Relaxed structures from a DFT study of interstitial C at the Si core of the basal 30° Shockley partial in SiC (P63mc)

They can include metastable forms and reference structures, such as a clean host or a free molecule. Learned potentials proposed many of the starting structures, and made any amorphous part.

The defect in the dipole's cell (C449Si448, charge +2), relaxed in r2SCAN:
897
Lattice="19.1785 -20.1684 -0.681 18.2296 20.1684 0.7312 0 0 12.3107" pbc="T T T"
Si 11.866 0.264 0.044
C 24.314 -2.794 0.114
Si 20.79 -2.193 0.118
C 15.39 -0.33 0.082
C 17.273 -17.956 0.195
Si 20.839 -17.332 0.199
C 20.892 -5.351 0.236
Si 19.094 -4.728 0.224
C 19.038 -2.833 0.151
Si 15.483 -2.218 0.188
C 15.554 -15.434 0.286
C 20.888 -15.441 0.251
Si 19.116 -14.808 0.261
C 19.141 -12.912 0.291
C 24.502 -12.926 0.316
Si 15.586 -12.287 0.324
Si 20.925 -12.291 0.292
C 15.592 -10.404 0.323
C 20.932 -10.397 0.302
Si 17.368 -9.772 0.3
Si 22.711 -9.766 0.324
C 17.361 -7.879 0.281
C 22.705 -7.859 0.317
Si 15.579 -7.261 0.296
Si 20.912 -7.246 0.281
C 15.56 -5.376 0.268
Si 13.778 -4.756 0.308
Si 24.453 -4.695 0.269
C 13.738 -2.863 0.273
Si 10.248 -2.318 0.335
C 13.806 -12.904 0.362
C 10.258 -10.391 0.424
C 26.289 -10.405 0.388
Si 12.037 -9.773 0.373
C 12.033 -7.893 0.354
Si 10.253 -7.284 0.415
Si 26.283 -7.236 0.397
C 10.249 -5.414 0.419
C 26.29 -5.279 0.387
Si 28.073 -9.784 0.454
C 28.071 -7.862 0.486
Si 8.48 -4.784 0.495
C 8.486 -2.906 0.535
C 31.688 -5.357 0.611
Si 29.921 -4.725 0.553
C 29.948 -2.815 0.643
Si 8.667 0.247 0.592
C 3.224 -2.844 0.67
Si 5.002 -2.221 0.652
Si 31.8 -2.19 0.704
C 5.075 -0.327 0.75
C 31.89 -0.298 0.846
Si 3.329 0.313 0.78
Si 35.432 0.324 0.844
Si 30.162 0.357 0.905
C 3.427 2.203 0.876
Si 7.051 2.786 0.939
C 8.847 2.115 0.99
C 30.204 2.242 1.026
Si 33.746 2.849 0.964
C 7.09 4.685 0.998
Si 5.304 5.336 0.966
Si 7.112 7.853 1.043
Si 28.483 2.977 1.135
Si 10.698 5.293 1.122
Si 32.021 5.377 1.068
C 10.691 7.21 1.126
C 28.49 4.825 1.158
Si 26.71 5.426 1.231
C 26.709 7.298 1.226
Si 12.475 7.845 1.206
Si 28.488 7.908 1.168
C 12.47 9.748 1.217
Si 24.928 10.402 1.225
C 24.931 12.281 1.221
C 24.991 2.267 1.304
C 12.496 4.683 1.257
C 23.179 4.759 1.313
Si 16.074 5.349 1.325
Si 21.399 5.379 1.335
C 16.053 7.245 1.283
C 21.384 7.267 1.305
Si 17.828 7.876 1.303
Si 23.153 7.901 1.28
C 17.821 9.765 1.293
C 23.151 9.778 1.263
Si 14.256 10.383 1.264
Si 19.6 10.4 1.292
C 14.262 12.287 1.287
C 19.608 12.293 1.3
Si 12.488 12.91 1.255
Si 17.835 12.914 1.311
Si 23.162 12.91 1.269
C 17.86 14.804 1.345
C 23.177 14.792 1.301
Si 16.094 15.436 1.347
Si 21.415 15.432 1.339
Si 25.035 0.388 1.405
C 14.338 2.19 1.418
C 19.701 2.219 1.418
Si 12.521 2.784 1.351
Si 17.91 2.84 1.42
Si 23.21 2.879 1.359
C 17.863 4.727 1.353
C 16.142 17.333 1.409
Si 17.935 17.965 1.423
C 26.762 -2.341 1.476
C 23.325 -0.287 1.507
Si 19.792 0.327 1.523
C 18.008 19.86 1.5
C 18.051 -0.32 1.566
Si 14.446 0.298 1.595
C 19.934 -17.958 1.724
Si 18.172 -17.327 1.743
C 16.386 -2.846 1.727
C 21.71 -2.819 1.685
Si 18.136 -2.208 1.679
Si 23.455 -2.163 1.661
C 12.659 -0.352 1.691
C 18.217 -15.438 1.795
Si 16.449 -14.803 1.824
Si 21.793 -14.816 1.799
C 21.819 -12.916 1.829
Si 18.252 -12.29 1.834
C 18.26 -10.401 1.838
Si 20.036 -9.769 1.837
C 14.694 -7.881 1.844
C 20.029 -7.871 1.822
Si 18.243 -7.254 1.813
C 18.222 -5.364 1.775
C 23.579 -5.326 1.815
Si 16.434 -4.739 1.788
Si 21.766 -4.717 1.77
Si 12.824 -2.234 1.804
C 16.472 -12.912 1.854
Si 12.925 -12.273 1.911
Si 23.605 -12.299 1.852
C 12.928 -10.398 1.904
C 23.609 -10.397 1.87
Si 14.702 -9.771 1.865
Si 25.391 -9.774 1.917
C 25.387 -7.853 1.927
Si 12.912 -7.266 1.88
Si 23.591 -7.237 1.86
C 12.893 -5.38 1.864
Si 11.112 -4.758 1.941
C 11.065 -2.832 1.949
Si 9.365 -9.773 1.972
C 9.363 -7.899 1.959
Si 7.591 -7.275 2.02
Si 28.998 -7.291 2.046
C 7.599 -5.4 2.044
Si 27.248 -4.912 1.965
C 29.036 -5.38 2.074
Si 5.841 -4.749 2.106
Si 7.666 -2.259 2.117
Si 32.605 -4.731 2.175
C 27.624 -2.956 2.157
C 5.877 -2.856 2.165
Si 2.355 -2.208 2.22
C 7.827 -0.367 2.195
C 32.654 -2.828 2.25
Si 34.459 -2.2 2.278
Si 29.363 -2.134 2.28
C 2.423 -0.313 2.297
Si 0.674 0.32 2.321
Si 6.027 0.287 2.279
Si 27.645 0.534 2.337
C 34.531 -0.306 2.374
Si 32.781 0.335 2.413
C 6.126 2.175 2.446
Si 4.346 2.819 2.432
C 29.303 -0.294 2.473
C 32.85 2.22 2.499
C 4.395 4.713 2.49
Si 9.78 2.725 2.619
Si 31.102 2.867 2.567
C 9.791 4.645 2.626
C 31.126 4.75 2.612
Si 8.001 5.305 2.561
C 8.008 7.22 2.587
C 27.623 2.349 2.695
Si 29.372 5.421 2.689
C 29.377 7.295 2.699
Si 9.795 7.84 2.655
C 9.792 9.75 2.684
Si 25.853 2.926 2.812
C 25.83 4.79 2.789
Si 13.394 5.326 2.798
Si 24.053 5.402 2.836
C 13.376 7.229 2.761
C 18.721 7.256 2.848
C 24.044 7.283 2.815
Si 15.156 7.862 2.811
Si 20.493 7.887 2.843
Si 25.818 7.908 2.772
C 15.148 9.756 2.809
C 20.488 9.771 2.828
C 25.816 9.778 2.755
Si 11.582 10.37 2.751
Si 16.931 10.392 2.83
Si 22.264 10.405 2.807
C 11.594 12.278 2.782
C 16.939 12.289 2.845
C 22.271 12.291 2.81
Si 15.165 12.909 2.837
Si 20.5 12.915 2.84
C 11.605 2.135 2.894
C 22.351 2.235 2.918
Si 15.234 2.824 2.945
Si 20.566 2.855 2.943
C 15.19 4.713 2.865
C 20.525 4.739 2.886
Si 18.741 5.364 2.885
C 15.192 14.804 2.872
C 20.522 14.801 2.873
Si 18.758 15.435 2.893
C 26.044 -0.237 2.969
Si 22.425 0.347 3.032
C 17.034 2.207 2.968
C 18.802 17.33 2.952
C 15.398 -0.334 3.125
C 20.689 -0.308 3.081
Si 17.14 0.313 3.08
C 19.04 -2.833 3.232
C 24.435 -2.795 3.243
Si 20.793 -2.194 3.203
C 17.274 -17.956 3.273
Si 20.84 -17.333 3.275
C 20.889 -15.442 3.328
Si 19.116 -14.809 3.339
C 15.56 -5.376 3.342
C 20.892 -5.353 3.316
Si 19.094 -4.729 3.303
C 13.738 -2.867 3.329
Si 15.483 -2.222 3.253
Si 11.788 0.254 3.292
C 15.554 -15.434 3.363
C 13.807 -12.904 3.439
C 19.141 -12.913 3.368
C 24.499 -12.924 3.393
Si 15.586 -12.287 3.4
Si 20.925 -12.291 3.369
C 15.592 -10.404 3.398
C 20.932 -10.397 3.38
Si 12.037 -9.773 3.449
Si 17.368 -9.772 3.377
Si 22.711 -9.768 3.402
C 12.033 -7.893 3.431
C 17.361 -7.879 3.357
C 22.705 -7.861 3.395
Si 15.58 -7.261 3.373
Si 20.912 -7.247 3.36
Si 13.779 -4.758 3.381
Si 24.469 -4.709 3.354
Si 26.126 -2.043 3.439
C 10.257 -10.389 3.502
C 26.288 -10.407 3.467
Si 28.075 -9.79 3.538
Si 10.253 -7.286 3.483
Si 26.282 -7.265 3.489
C 10.248 -5.416 3.49
C 26.282 -5.334 3.468
C 28.074 -7.872 3.566
Si 8.477 -4.79 3.583
C 8.473 -2.917 3.646
Si 10.227 -2.317 3.596
C 31.703 -5.367 3.693
Si 29.946 -4.732 3.668
C 3.224 -2.844 3.741
Si 5.003 -2.221 3.721
C 30.057 -2.829 3.799
Si 31.841 -2.186 3.832
C 5.085 -0.326 3.794
Si 3.333 0.312 3.837
Si 8.592 0.262 3.841
Si 35.436 0.324 3.925
C 31.882 -0.292 3.95
Si 30.133 0.37 4.03
C 3.429 2.203 3.951
Si 7.037 2.801 4.024
Si 33.748 2.85 4.043
Si 5.3 5.34 4.045
C 8.812 2.138 4.086
C 30.212 2.244 4.112
C 7.082 4.695 4.077
Si 32.022 5.378 4.146
Si 7.111 7.851 4.121
C 10.216 -0.507 4.158
Si 28.479 2.929 4.223
C 28.486 4.799 4.237
Si 10.699 5.292 4.197
C 10.692 7.209 4.203
Si 28.488 7.91 4.246
C 12.502 4.687 4.329
Si 26.714 5.421 4.31
C 26.71 7.295 4.303
Si 12.476 7.843 4.287
C 12.471 9.746 4.301
C 23.151 9.778 4.34
Si 14.258 10.381 4.344
Si 24.928 10.403 4.301
C 24.931 12.282 4.298
Si 12.494 12.904 4.339
Si 23.162 12.91 4.344
C 24.995 2.269 4.375
Si 12.534 2.794 4.423
Si 23.213 2.877 4.434
C 17.862 4.726 4.432
C 23.181 4.758 4.39
Si 16.073 5.348 4.403
Si 21.4 5.379 4.412
C 16.052 7.244 4.361
C 21.384 7.267 4.383
Si 17.828 7.876 4.381
Si 23.154 7.901 4.356
C 17.821 9.764 4.371
Si 19.6 10.399 4.369
C 14.266 12.283 4.367
C 19.608 12.292 4.379
Si 17.836 12.913 4.39
C 17.862 14.803 4.424
C 23.177 14.793 4.374
Si 16.097 15.435 4.428
Si 21.415 15.432 4.415
Si 25.087 0.396 4.499
C 14.354 2.191 4.49
C 19.698 2.218 4.496
Si 17.907 2.838 4.498
C 16.146 17.332 4.492
Si 17.938 17.964 4.503
C 18.032 -0.319 4.646
C 23.353 -0.287 4.57
Si 19.781 0.325 4.602
C 18.01 19.859 4.581
C 12.843 -0.367 4.747
Si 14.53 0.298 4.657
C 19.937 -17.959 4.802
Si 18.173 -17.328 4.821
Si 21.774 -4.72 4.846
C 16.376 -2.843 4.805
C 21.723 -2.821 4.757
Si 18.13 -2.207 4.756
Si 23.475 -2.169 4.761
C 18.217 -15.439 4.873
Si 16.449 -14.803 4.903
Si 21.79 -14.812 4.878
C 16.471 -12.912 4.932
C 21.817 -12.914 4.907
Si 18.252 -12.29 4.912
Si 23.605 -12.299 4.931
C 18.259 -10.401 4.916
C 23.608 -10.398 4.949
Si 14.707 -9.777 4.942
Si 20.036 -9.77 4.915
C 14.705 -7.894 4.921
C 20.028 -7.872 4.9
Si 18.241 -7.254 4.891
Si 23.592 -7.239 4.939
C 12.926 -5.419 4.941
C 18.218 -5.364 4.853
C 23.583 -5.336 4.891
Si 16.429 -4.738 4.866
C 27.211 -2.735 4.9
Si 12.868 -2.261 4.877
Si 12.925 -12.272 4.988
C 12.929 -10.397 4.981
Si 9.367 -9.768 5.05
Si 25.391 -9.776 5
C 9.366 -7.891 5.038
C 25.384 -7.859 5.012
Si 12.929 -7.286 4.958
Si 11.152 -4.838 5.015
Si 27.202 -4.681 5.005
C 11.165 -3.009 5.018
Si 7.59 -7.276 5.099
Si 28.975 -7.242 5.126
C 7.591 -5.405 5.124
C 28.984 -5.325 5.147
Si 5.831 -4.755 5.184
C 5.845 -2.869 5.245
Si 7.603 -2.251 5.199
Si 32.611 -4.732 5.26
C 32.683 -2.835 5.348
Si 2.363 -2.208 5.298
Si 29.064 -2.137 5.266
C 7.615 -0.358 5.296
Si 34.47 -2.2 5.368
C 2.442 -0.313 5.374
Si 0.683 0.319 5.399
Si 5.93 0.303 5.37
C 29.174 -0.26 5.524
C 34.541 -0.305 5.453
Si 32.794 0.339 5.489
C 6.102 2.189 5.527
Si 4.335 2.831 5.512
C 32.854 2.223 5.579
Si 31.105 2.871 5.645
C 4.388 4.721 5.568
Si 8.003 5.306 5.638
Si 9.799 2.738 5.687
C 9.797 4.652 5.703
C 31.128 4.753 5.69
C 8.009 7.22 5.666
Si 9.795 7.84 5.735
C 27.592 2.373 5.77
Si 29.374 5.423 5.758
C 13.375 7.226 5.842
C 29.378 7.296 5.772
Si 25.818 7.91 5.848
C 9.791 9.749 5.765
C 25.817 9.781 5.832
Si 11.575 10.382 5.83
C 10.243 -0.516 5.897
Si 25.838 2.94 5.888
C 15.188 4.713 5.945
C 25.822 4.801 5.867
Si 13.392 5.323 5.88
Si 24.049 5.408 5.914
C 18.721 7.256 5.925
C 24.043 7.287 5.893
Si 15.155 7.862 5.89
Si 20.493 7.887 5.92
C 15.148 9.756 5.888
C 20.488 9.772 5.906
Si 16.931 10.391 5.908
Si 22.265 10.405 5.885
C 11.576 12.295 5.859
C 16.94 12.288 5.924
C 22.272 12.293 5.888
Si 15.166 12.908 5.917
Si 20.501 12.916 5.918
C 25.949 -0.286 6.022
C 11.636 2.154 5.953
C 17.03 2.207 6.049
C 22.354 2.234 5.992
Si 15.23 2.823 6.026
Si 20.568 2.854 6.018
C 20.526 4.739 5.963
Si 18.742 5.364 5.962
C 15.195 14.801 5.952
C 20.524 14.802 5.951
Si 18.76 15.436 5.972
C 18.806 17.331 6.032
Si 22.436 0.345 6.098
Si 27.594 0.56 6.133
C 15.388 -0.33 6.236
C 20.695 -0.309 6.151
Si 11.865 0.264 6.199
Si 17.133 0.314 6.177
C 19.042 -2.833 6.304
C 24.429 -2.799 6.324
Si 15.481 -2.218 6.342
Si 20.798 -2.196 6.277
C 17.274 -17.955 6.353
Si 20.839 -17.332 6.354
C 15.554 -15.433 6.443
C 20.888 -15.441 6.407
Si 19.115 -14.808 6.417
C 19.141 -12.913 6.446
Si 20.925 -12.291 6.448
C 17.36 -7.88 6.436
Si 20.912 -7.247 6.437
C 15.559 -5.376 6.422
C 20.893 -5.354 6.391
Si 19.096 -4.729 6.378
Si 24.468 -4.7 6.433
C 13.736 -2.863 6.427
Si 26.199 -2.13 6.361
C 13.806 -12.903 6.518
C 24.502 -12.927 6.471
Si 15.586 -12.287 6.479
C 15.592 -10.404 6.478
C 20.932 -10.398 6.458
C 26.289 -10.406 6.546
Si 12.037 -9.773 6.528
Si 17.368 -9.773 6.456
Si 22.711 -9.767 6.481
C 12.033 -7.893 6.509
C 22.704 -7.861 6.473
Si 15.579 -7.261 6.451
C 26.282 -5.3 6.524
Si 13.777 -4.756 6.463
Si 10.248 -2.319 6.49
C 10.258 -10.39 6.579
Si 28.073 -9.777 6.613
C 28.069 -7.858 6.642
Si 10.253 -7.284 6.57
Si 26.287 -7.222 6.558
C 10.249 -5.414 6.574
Si 8.479 -4.784 6.65
Si 29.91 -4.703 6.723
C 8.486 -2.906 6.69
Si 8.667 0.247 6.747
C 31.681 -5.352 6.766
C 3.224 -2.844 6.826
C 29.952 -2.803 6.793
Si 5.002 -2.221 6.808
Si 31.776 -2.189 6.872
C 5.076 -0.327 6.906
Si 3.329 0.313 6.936
C 31.887 -0.296 7.004
Si 35.434 0.325 7.004
C 3.427 2.203 7.032
Si 30.154 0.352 7.079
C 8.847 2.115 7.145
Si 7.051 2.786 7.095
Si 33.747 2.85 7.123
Si 5.304 5.336 7.122
C 30.203 2.244 7.182
C 7.09 4.685 7.153
Si 32.02 5.378 7.225
Si 7.112 7.854 7.2
Si 28.483 2.98 7.292
C 28.49 4.829 7.312
Si 10.698 5.293 7.279
C 10.691 7.21 7.283
Si 28.489 7.908 7.323
C 12.496 4.683 7.413
Si 26.711 5.431 7.386
C 16.053 7.246 7.439
C 26.709 7.302 7.38
Si 12.474 7.848 7.364
Si 23.153 7.902 7.434
C 12.468 9.751 7.377
C 17.821 9.765 7.449
C 23.151 9.778 7.418
Si 14.254 10.385 7.421
Si 19.6 10.4 7.447
Si 24.928 10.402 7.38
C 14.258 12.289 7.444
C 24.931 12.281 7.376
Si 12.482 12.916 7.414
Si 23.162 12.91 7.424
C 24.993 2.259 7.451
Si 12.521 2.784 7.507
Si 23.214 2.876 7.511
C 17.862 4.728 7.508
C 23.18 4.758 7.467
Si 16.074 5.35 7.48
Si 21.399 5.379 7.49
C 21.384 7.267 7.461
Si 17.828 7.877 7.458
C 19.608 12.292 7.456
Si 17.836 12.913 7.468
C 17.862 14.803 7.502
C 23.177 14.792 7.457
Si 16.096 15.436 7.507
Si 21.416 15.432 7.495
Si 25.056 0.367 7.563
C 14.338 2.19 7.573
C 19.698 2.219 7.571
Si 17.908 2.841 7.574
C 16.15 17.332 7.577
Si 17.939 17.965 7.585
C 18.047 -0.321 7.718
C 23.329 -0.291 7.658
Si 19.786 0.327 7.673
C 18.01 19.86 7.658
C 21.716 -2.821 7.835
Si 18.131 -2.208 7.829
Si 23.477 -2.173 7.82
C 12.659 -0.352 7.846
Si 14.445 0.298 7.75
C 19.934 -17.958 7.88
Si 18.173 -17.326 7.899
C 18.221 -5.366 7.929
Si 16.433 -4.74 7.942
Si 21.771 -4.719 7.923
C 16.383 -2.847 7.88
C 18.217 -15.438 7.951
Si 16.449 -14.803 7.981
Si 21.794 -14.815 7.955
C 16.471 -12.912 8.009
C 21.819 -12.915 7.985
Si 18.252 -12.29 7.99
Si 23.606 -12.297 8.007
C 18.259 -10.401 7.994
C 23.61 -10.395 8.026
Si 14.702 -9.771 8.02
Si 20.036 -9.77 7.993
C 14.694 -7.881 7.999
C 20.028 -7.872 7.977
Si 12.912 -7.266 8.036
Si 18.243 -7.254 7.968
Si 23.593 -7.234 8.017
C 12.893 -5.38 8.019
C 23.578 -5.333 7.97
C 27.21 -2.721 7.957
Si 12.823 -2.234 7.959
Si 12.925 -12.273 8.067
C 12.928 -10.398 8.059
Si 9.365 -9.772 8.127
Si 25.393 -9.765 8.074
C 9.363 -7.899 8.115
C 25.387 -7.846 8.083
Si 11.112 -4.758 8.097
Si 27.194 -4.66 8.069
C 11.065 -2.832 8.104
Si 7.591 -7.275 8.175
Si 28.971 -7.23 8.2
C 7.599 -5.4 8.2
C 28.977 -5.316 8.222
Si 5.841 -4.749 8.261
Si 32.592 -4.725 8.331
C 5.878 -2.856 8.32
Si 7.666 -2.259 8.272
Si 29.058 -2.152 8.323
C 32.637 -2.826 8.407
Si 2.357 -2.208 8.377
Si 34.445 -2.2 8.437
C 7.827 -0.367 8.351
Si 6.027 0.287 8.434
C 2.424 -0.313 8.453
C 34.527 -0.305 8.53
Si 0.675 0.321 8.478
Si 27.628 0.561 8.492
C 29.266 -0.288 8.617
Si 32.773 0.334 8.568
C 6.126 2.175 8.602
Si 4.346 2.819 8.588
C 4.395 4.714 8.645
C 32.847 2.22 8.656
Si 31.097 2.866 8.723
Si 8.001 5.306 8.717
C 8.009 7.221 8.743
Si 9.78 2.725 8.775
C 9.791 4.645 8.782
C 31.125 4.75 8.769
Si 29.371 5.422 8.845
Si 9.794 7.844 8.812
C 9.789 9.755 8.841
C 27.614 2.373 8.853
C 25.826 4.803 8.939
C 13.376 7.23 8.917
C 29.376 7.296 8.855
Si 25.817 7.909 8.926
C 25.816 9.779 8.91
Si 11.573 10.387 8.906
C 11.572 12.3 8.936
C 11.605 2.135 9.049
Si 25.847 2.941 8.957
C 15.189 4.714 9.02
C 20.523 4.741 9.041
Si 13.394 5.327 8.954
Si 18.74 5.365 9.04
Si 24.05 5.408 8.99
C 18.72 7.257 9.003
C 24.043 7.287 8.97
Si 15.155 7.864 8.967
Si 20.492 7.889 8.998
C 15.146 9.758 8.965
C 20.488 9.772 8.983
Si 16.929 10.393 8.986
Si 22.264 10.405 8.962
C 16.936 12.291 9.001
C 22.271 12.291 8.966
Si 15.16 12.912 8.992
Si 20.501 12.915 8.996
C 15.184 14.807 9.028
C 20.522 14.801 9.029
Si 18.759 15.435 9.05
C 26.032 -0.233 9.112
C 17.033 2.207 9.123
C 22.345 2.239 9.067
Si 15.234 2.824 9.101
Si 20.563 2.856 9.095
C 18.804 17.329 9.111
C 20.678 -0.308 9.227
Si 17.138 0.313 9.234
Si 22.413 0.35 9.171
Si 20.777 -2.195 9.342
C 15.397 -0.334 9.28
C 17.273 -17.956 9.429
Si 20.84 -17.332 9.43
C 19.029 -2.835 9.38
C 24.427 -2.781 9.393
Si 15.482 -2.222 9.407
Si 26.206 -2.098 9.375
Si 11.788 0.254 9.448
C 15.554 -15.434 9.519
C 20.889 -15.441 9.484
Si 19.116 -14.808 9.494
C 19.142 -12.913 9.524
C 24.5 -12.922 9.549
Si 20.925 -12.291 9.525
C 20.932 -10.397 9.535
Si 17.368 -9.772 9.533
C 17.361 -7.879 9.513
C 22.704 -7.862 9.55
Si 15.58 -7.261 9.528
Si 20.912 -7.248 9.513
C 15.56 -5.376 9.497
C 20.89 -5.355 9.468
Si 13.779 -4.758 9.536
Si 19.092 -4.73 9.456
Si 24.469 -4.691 9.504
C 13.738 -2.868 9.484
C 13.807 -12.904 9.595
Si 15.586 -12.287 9.555
C 15.592 -10.404 9.553
C 26.289 -10.402 9.622
Si 12.037 -9.773 9.604
Si 22.711 -9.767 9.557
C 12.034 -7.893 9.586
Si 10.253 -7.286 9.638
Si 26.286 -7.214 9.63
C 10.248 -5.416 9.645
C 26.28 -5.292 9.602
C 10.257 -10.389 9.658
Si 28.072 -9.773 9.689
C 28.068 -7.853 9.719
Si 8.477 -4.79 9.739
C 31.674 -5.35 9.844
Si 29.9 -4.701 9.796
C 8.474 -2.917 9.801
Si 10.227 -2.317 9.751
C 3.225 -2.844 9.897
C 29.928 -2.801 9.882
Si 5.004 -2.221 9.877
Si 31.755 -2.184 9.949
C 5.085 -0.326 9.949
Si 3.334 0.313 9.993
Si 8.593 0.262 9.996
C 31.861 -0.293 10.098
Si 35.433 0.324 10.078
C 3.43 2.203 10.106
Si 30.108 0.359 10.162
C 8.812 2.138 10.241
Si 7.037 2.801 10.18
Si 33.746 2.85 10.197
C 7.082 4.696 10.233
Si 5.3 5.341 10.2
C 10.216 -0.507 10.314
C 30.203 2.24 10.265
Si 32.021 5.378 10.301
Si 7.112 7.856 10.276
Si 28.474 2.933 10.377
C 28.484 4.802 10.395
Si 10.699 5.294 10.352
C 10.691 7.211 10.358
Si 12.475 7.848 10.441
Si 28.488 7.91 10.401
C 24.981 2.301 10.514
C 12.502 4.688 10.484
C 23.174 4.767 10.544
Si 26.711 5.423 10.464
C 16.052 7.245 10.516
C 21.382 7.27 10.538
C 26.709 7.297 10.459
Si 17.828 7.877 10.536
Si 23.152 7.902 10.512
C 12.467 9.753 10.454
C 17.82 9.766 10.526
C 23.151 9.779 10.496
Si 14.253 10.387 10.498
Si 19.599 10.4 10.525
Si 24.928 10.403 10.457
C 14.256 12.291 10.521
C 19.607 12.293 10.534
C 24.931 12.283 10.453
Si 12.478 12.919 10.489
Si 17.834 12.914 10.545
Si 23.162 12.91 10.5
C 23.178 14.793 10.53
Si 25.054 0.437 10.578
C 14.355 2.191 10.645
Si 12.534 2.794 10.578
Si 23.205 2.89 10.582
C 17.861 4.727 10.587
Si 16.073 5.348 10.558
Si 21.396 5.383 10.567
C 17.859 14.804 10.579
Si 16.092 15.436 10.581
Si 21.416 15.432 10.571
C 16.14 17.332 10.645
C 23.328 -0.275 10.705
C 19.698 2.219 10.651
Si 17.907 2.839 10.653
Si 17.934 17.965 10.658
C 18.008 19.86 10.736
Si 23.415 -2.161 10.847
C 18.031 -0.319 10.801
Si 14.531 0.298 10.812
Si 19.779 0.326 10.754
C 21.684 -2.821 10.896
Si 18.127 -2.207 10.91
C 12.844 -0.367 10.903
C 19.936 -17.959 10.957
Si 18.173 -17.328 10.976
C 18.217 -15.439 11.028
Si 21.791 -14.811 11.033
Si 18.241 -7.253 11.046
C 18.218 -5.364 11.008
C 23.579 -5.335 11.043
Si 16.429 -4.738 11.022
Si 21.767 -4.719 10.997
C 16.374 -2.843 10.96
C 27.169 -2.71 11.032
Si 12.869 -2.261 11.033
Si 16.449 -14.803 11.058
C 16.471 -12.912 11.087
C 21.818 -12.912 11.063
Si 12.925 -12.272 11.144
Si 18.252 -12.289 11.067
Si 23.606 -12.297 11.086
C 12.929 -10.397 11.137
C 18.259 -10.401 11.072
C 23.61 -10.394 11.104
Si 14.707 -9.777 11.098
Si 20.036 -9.769 11.07
C 14.705 -7.894 11.077
C 20.028 -7.871 11.055
Si 12.929 -7.286 11.113
Si 23.591 -7.235 11.09
C 12.927 -5.419 11.096
Si 27.185 -4.651 11.146
Si 9.367 -9.769 11.205
Si 25.393 -9.767 11.15
C 9.366 -7.891 11.193
C 25.388 -7.843 11.159
Si 11.152 -4.838 11.171
C 11.165 -3.009 11.174
Si 7.59 -7.276 11.255
Si 28.969 -7.232 11.275
C 7.592 -5.405 11.28
C 28.971 -5.312 11.302
Si 5.832 -4.755 11.339
Si 32.597 -4.731 11.402
C 5.845 -2.869 11.4
Si 7.603 -2.251 11.354
Si 29.016 -2.133 11.405
C 32.645 -2.832 11.472
Si 2.362 -2.208 11.453
Si 34.451 -2.199 11.509
C 7.615 -0.357 11.451
C 2.442 -0.312 11.529
Si 5.93 0.303 11.525
C 34.533 -0.306 11.603
Si 0.682 0.319 11.553
Si 32.786 0.336 11.63
C 29.162 -0.261 11.68
C 6.102 2.189 11.682
C 32.85 2.221 11.732
Si 4.335 2.831 11.668
C 4.389 4.722 11.723
Si 9.799 2.738 11.842
Si 31.102 2.868 11.793
C 31.127 4.751 11.845
Si 8.003 5.307 11.793
C 8.009 7.222 11.82
C 27.588 2.368 11.93
C 9.796 4.652 11.858
Si 29.373 5.424 11.913
C 29.377 7.296 11.929
Si 9.795 7.842 11.888
C 9.789 9.753 11.916
Si 25.831 2.94 12.037
C 25.82 4.801 12.022
Si 13.392 5.323 12.034
C 13.375 7.227 11.995
C 24.042 7.288 12.048
Si 15.155 7.863 12.044
Si 25.818 7.909 12.004
C 15.147 9.757 12.041
C 25.817 9.781 11.988
Si 11.573 10.386 11.983
Si 22.264 10.405 12.04
C 11.571 12.301 12.014
C 22.272 12.293 12.043
C 10.243 -0.516 12.053
C 25.879 -0.178 12.117
C 11.636 2.154 12.109
C 22.354 2.24 12.147
C 15.188 4.713 12.101
C 20.525 4.74 12.118
Si 18.741 5.364 12.117
Si 24.047 5.409 12.068
C 18.721 7.257 12.081
Si 20.493 7.889 12.076
C 20.488 9.773 12.061
Si 16.93 10.392 12.063
C 16.937 12.29 12.078
Si 15.162 12.911 12.068
Si 20.501 12.916 12.073
C 15.187 14.805 12.104
C 20.523 14.803 12.106
Si 18.759 15.436 12.126
Si 25.941 -1.988 12.194
Si 22.43 0.351 12.243
C 17.031 2.207 12.206
Si 15.23 2.823 12.181
Si 20.567 2.855 12.174
C 18.805 17.331 12.185
C 20.693 -0.307 12.306
Si 17.135 0.314 12.334
Si 27.58 0.552 12.27
